Relaxed structures: R-3m CuCrO2(01-12) on I-42d ZnSiAs2(101)

2 cells of CuCrO2(01-12) on 2 of ZnSiAs2(101), with [2-1-10] along [010]; the film is strained by +2.3% and −4.7% in the plane and +1.0% along its normal. The learned potential PET-MAD placed the film on the substrate, for up to three pairs of terminations. DFT then relaxed up to 6 Å on each side of the interface, with the rest of the substrate held and the rest of the film rigid, and the same atoms of each slab alone.

The interface (40 As, 32 Cr, 32 Cu, 64 O, 20 Si and 20 Zn atoms), relaxed in r2SCAN+rVV10:
208
Lattice="5.5918 0 0 0 12.2522 0 0 0 60.48" pbc="T T F"
As 1.811 1.494 7.795
Zn 0.092 0.059 8.311
Zn 0.426 3.081 9.028
As 1.569 5.228 9.198
As 4.024 11.009 9.286
Si 2.779 0.737 9.81
As 1.378 8.838 10.244
Si 0.317 6.821 10.331
As 4.142 2.592 10.488
Si 2.823 4.456 11.056
Si 5.558 10.576 11.074
As 1.399 0.14 11.664
As 4.135 6.328 11.701
Zn 0.024 2.031 12.347
Zn 2.725 8.251 12.28
As 1.479 3.9 12.94
As 4.254 10.025 12.961
Zn 0 5.745 13.572
Zn 2.796 11.871 13.572
As 4.194 1.502 14.257
As 1.398 7.628 14.257
Si 2.796 3.32 14.816
Si 0 9.446 14.816
As 4.123 5.171 15.438
As 1.327 11.297 15.438
Si 0 0.895 16.06
Si 2.796 7.021 16.06
As 1.398 2.713 16.619
As 4.194 8.84 16.619
Zn 0 4.596 17.303
Zn 2.796 10.722 17.303
As 4.264 0.321 17.925
As 1.468 6.447 17.925
Zn 2.796 2.171 18.547
Zn 0 8.297 18.547
As 4.194 4.054 19.232
As 1.398 10.18 19.232
Si 2.796 5.872 19.791
Si 0 11.998 19.791
As 1.327 1.597 20.413
As 4.123 7.723 20.413
Si 0 3.447 21.035
Si 2.796 9.573 21.035
As 1.398 5.266 21.594
As 4.194 11.392 21.594
Zn 2.796 1.022 22.279
Zn 0 7.148 22.279
As 4.264 2.873 22.901
As 1.468 8.999 22.901
Zn 2.796 4.723 23.523
Zn 0 10.849 23.523
As 1.398 0.48 24.207
As 4.194 6.606 24.207
Si 0 2.298 24.767
Si 2.796 8.424 24.767
As 1.327 4.149 25.389
As 4.123 10.275 25.389
Si 0 5.999 26.01
Si 2.796 12.125 26.01
As 4.194 1.691 26.57
As 1.398 7.817 26.57
Zn 2.826 3.587 27.219
Zn 0.004 9.703 27.236
As 4.273 5.43 27.896
As 1.469 11.553 27.852
Zn 2.774 7.258 28.534
Zn 5.534 1.077 28.566
As 1.33 3.024 29.111
As 4.2 9.133 29.12
Si 2.795 10.968 29.705
Si 0.015 4.877 29.776
Si 3.093 2.51 30.475
As 1.402 6.64 30.479
As 4.147 0.479 30.605
Si 0.053 8.56 30.916
As 1.146 10.629 31.354
As 4.427 4 31.648
Zn 3.083 5.968 32.196
As 4.294 8.076 32.729
Zn 2.9 10.032 32.808
O 3.035 5.457 34.294
O 3.063 11.474 34.397
O 0.276 5.421 34.462
O 0.265 11.526 34.455
Cr 1.659 0.455 34.94
Cr 4.466 0.457 34.927
Cu 3.063 3.673 34.897
Cr 4.495 6.707 34.867
Cu 0.252 3.657 34.964
Cr 1.645 6.596 34.977
Cu 0.278 9.762 34.978
Cu 3.046 9.783 35.226
O 0.266 1.814 35.349
O 3.062 1.83 35.332
O 3.051 7.945 35.48
O 0.296 7.966 35.479
O 1.628 0.1 36.823
O 4.413 0.101 36.815
O 4.427 6.207 36.839
O 1.637 6.209 36.861
Cr 0.224 1.401 37.318
Cr 3.022 1.397 37.315
Cu 1.627 4.422 37.313
Cu 4.428 4.434 37.322
Cu 1.622 10.556 37.336
Cu 4.433 10.565 37.343
Cr 0.229 7.495 37.366
Cr 3.042 7.484 37.366
O 1.625 2.66 37.856
O 4.419 2.664 37.855
O 1.633 8.785 37.881
O 4.431 8.792 37.877
O 0.192 0.913 39.249
O 2.99 0.914 39.246
O 0.191 7.037 39.295
O 2.989 7.037 39.297
Cr 1.59 2.205 39.792
Cr 4.386 2.205 39.792
Cu 0.192 5.268 39.793
Cu 2.988 5.268 39.793
Cr 1.59 8.331 39.792
Cr 4.386 8.331 39.792
Cu 0.192 11.394 39.793
Cu 2.988 11.394 39.793
O 0.193 3.45 40.304
O 2.989 3.45 40.304
O 0.193 9.576 40.304
O 2.989 9.576 40.304
O 1.553 1.718 41.759
O 4.349 1.718 41.759
O 1.553 7.844 41.759
O 4.349 7.844 41.759
Cr 0.156 2.962 42.268
Cr 2.951 2.962 42.268
Cu 1.553 6.025 42.269
Cu 4.349 6.025 42.269
Cr 0.156 9.088 42.268
Cr 2.951 9.088 42.268
Cu 1.553 12.151 42.269
Cu 4.349 12.151 42.269
O 1.555 4.207 42.78
O 4.351 4.207 42.78
O 1.555 10.333 42.78
O 4.351 10.333 42.78
O 0.119 2.475 44.235
O 2.914 2.475 44.235
O 0.119 8.601 44.235
O 2.914 8.601 44.235
Cu 0.119 0.656 44.745
Cu 2.915 0.656 44.745
Cr 1.517 3.719 44.745
Cr 4.313 3.719 44.745
Cu 0.119 6.782 44.745
Cu 2.915 6.782 44.745
Cr 1.517 9.845 44.745
Cr 4.313 9.845 44.745
O 0.12 4.964 45.257
O 2.916 4.964 45.257
O 0.12 11.09 45.257
O 2.916 11.09 45.257
O 1.48 3.232 46.712
O 4.276 3.232 46.712
O 1.48 9.358 46.712
O 4.276 9.358 46.712
Cu 1.481 1.413 47.222
Cu 4.277 1.413 47.222
Cr 0.083 4.476 47.221
Cr 2.879 4.476 47.221
Cu 1.481 7.539 47.222
Cu 4.277 7.539 47.222
Cr 0.083 10.602 47.221
Cr 2.879 10.602 47.221
O 1.482 5.721 47.733
O 4.278 5.721 47.733
O 1.482 11.847 47.733
O 4.278 11.847 47.733
O 0.084 4.02 49.199
O 2.88 4.02 49.199
O 0.084 10.146 49.199
O 2.88 10.146 49.199
Cu 0.086 2.223 49.649
Cu 2.882 8.349 49.649
Cu 2.881 2.224 49.653
Cr 1.482 5.266 49.703
Cr 4.278 5.265 49.703
Cu 0.085 8.35 49.653
Cr 1.482 11.391 49.703
Cr 4.277 11.392 49.703
O 0.085 0.423 50.122
O 2.881 0.423 50.122
O 0.085 6.549 50.122
O 2.881 6.549 50.122
O 1.483 4.927 51.741
O 4.277 4.926 51.741
O 1.481 11.052 51.741
O 4.279 11.053 51.741
Cr 0.084 0.189 52.06
Cr 2.88 0.187 52.06
Cu 1.487 3.072 52.108
Cu 4.276 3.072 52.108
Cr 0.084 6.313 52.06
Cr 2.88 6.315 52.06
Cu 1.48 9.198 52.108
Cu 4.283 9.198 52.108
O 1.483 1.277 52.634
O 4.277 1.277 52.634
O 1.481 7.403 52.634
O 4.279 7.404 52.634

The strained slab of R-3m CuCrO2(01-12) alone (32 Cr, 32 Cu and 64 O atoms), relaxed in r2SCAN+rVV10:
128
Lattice="5.5918 0 0 0 12.2522 0 0 0 32" pbc="T T F"
O 0.275 5.309 6.935
O 3.071 5.309 6.935
O 0.275 11.435 6.936
O 3.071 11.436 6.935
Cr 1.674 0.349 7.461
Cr 4.47 0.349 7.461
Cu 0.27 3.557 7.469
Cu 3.066 3.557 7.469
Cr 1.674 6.476 7.461
Cr 4.47 6.475 7.461
Cu 0.27 9.683 7.469
Cu 3.066 9.683 7.468
O 0.276 1.732 7.848
O 3.072 1.732 7.849
O 0.276 7.858 7.849
O 3.072 7.858 7.848
O 1.648 0.057 9.357
O 4.444 0.057 9.357
O 1.648 6.184 9.357
O 4.444 6.184 9.357
Cr 0.252 1.356 9.82
Cr 3.048 1.357 9.82
Cu 1.65 4.395 9.828
Cu 4.446 4.395 9.828
Cr 0.252 7.483 9.82
Cr 3.048 7.482 9.82
Cu 1.65 10.521 9.828
Cu 4.446 10.521 9.828
O 1.653 2.629 10.352
O 4.449 2.629 10.352
O 1.653 8.755 10.352
O 4.449 8.755 10.352
O 0.244 0.89 11.754
O 3.04 0.89 11.754
O 0.244 7.016 11.754
O 3.04 7.016 11.754
Cr 1.646 2.179 12.282
Cr 4.442 2.179 12.282
Cu 0.248 5.242 12.283
Cu 3.043 5.242 12.283
Cr 1.646 8.305 12.282
Cr 4.442 8.305 12.282
Cu 0.248 11.368 12.283
Cu 3.043 11.368 12.283
O 0.249 3.424 12.794
O 3.045 3.424 12.794
O 0.249 9.55 12.794
O 3.045 9.55 12.794
O 1.609 1.692 14.249
O 4.405 1.692 14.249
O 1.609 7.818 14.249
O 4.405 7.818 14.249
Cr 0.212 2.936 14.758
Cr 3.007 2.936 14.758
Cu 1.609 5.999 14.759
Cu 4.405 5.999 14.759
Cr 0.212 9.062 14.758
Cr 3.007 9.062 14.758
Cu 1.609 12.125 14.759
Cu 4.405 12.125 14.759
O 1.61 4.181 15.27
O 4.406 4.181 15.27
O 1.61 10.307 15.27
O 4.406 10.307 15.27
O 0.174 2.449 16.725
O 2.97 2.449 16.725
O 0.174 8.575 16.725
O 2.97 8.575 16.725
Cu 0.175 0.63 17.236
Cu 2.971 0.63 17.236
Cr 1.573 3.693 17.235
Cr 4.369 3.693 17.235
Cu 0.175 6.756 17.236
Cu 2.971 6.756 17.236
Cr 1.573 9.819 17.235
Cr 4.369 9.819 17.235
O 0.176 4.938 17.747
O 2.972 4.938 17.747
O 0.176 11.064 17.747
O 2.972 11.064 17.747
O 1.536 3.206 19.202
O 4.332 3.206 19.202
O 1.536 9.332 19.202
O 4.332 9.332 19.202
Cu 1.536 1.387 19.712
Cu 4.332 1.387 19.712
Cr 0.139 4.45 19.711
Cr 2.935 4.45 19.711
Cu 1.536 7.513 19.712
Cu 4.332 7.513 19.712
Cr 0.139 10.576 19.711
Cr 2.935 10.576 19.711
O 1.538 5.695 20.223
O 4.334 5.695 20.223
O 1.538 11.821 20.223
O 4.334 11.821 20.223
O 0.14 3.994 21.689
O 2.936 3.994 21.689
O 0.14 10.121 21.689
O 2.936 10.12 21.689
Cu 0.142 2.197 22.139
Cu 2.937 2.198 22.143
Cu 0.141 8.325 22.143
Cu 2.938 8.323 22.139
Cr 1.538 5.24 22.193
Cr 4.334 5.239 22.193
Cr 1.538 11.365 22.193
Cr 4.333 11.366 22.193
O 0.141 0.397 22.612
O 2.937 0.397 22.612
O 0.141 6.523 22.612
O 2.936 6.523 22.612
O 1.539 4.901 24.231
O 4.333 4.9 24.231
O 1.537 11.026 24.231
O 4.335 11.027 24.231
Cr 0.14 0.164 24.55
Cr 2.936 0.161 24.55
Cu 1.543 3.046 24.599
Cu 4.332 3.046 24.599
Cr 0.14 6.287 24.55
Cr 2.936 6.29 24.55
Cu 1.536 9.172 24.599
Cu 4.339 9.172 24.599
O 1.539 1.252 25.124
O 4.333 1.251 25.124
O 1.537 7.377 25.124
O 4.335 7.378 25.124
